Relaxed crystal structures

InSb3S6 (R3m), relaxed in HSE06+D3:
{"group": "R3m", "cell": {"a": 3.83, "c": 53.454}, "sites": [["Sb", "3a", 0, 0, 0], ["Sb", "3a", 0, 0, 0.1021], ["Sb", "3a", 0, 0, 0.5023], ["In", "3a", 0, 0, 0.6016], ["S", "3a", 0, 0, 0.1954], ["S", "3a", 0, 0, 0.3], ["S", "3a", 0, 0, 0.4087], ["S", "3a", 0, 0, 0.6928], ["S", "3a", 0, 0, 0.8019], ["S", "3a", 0, 0, 0.9127]]}
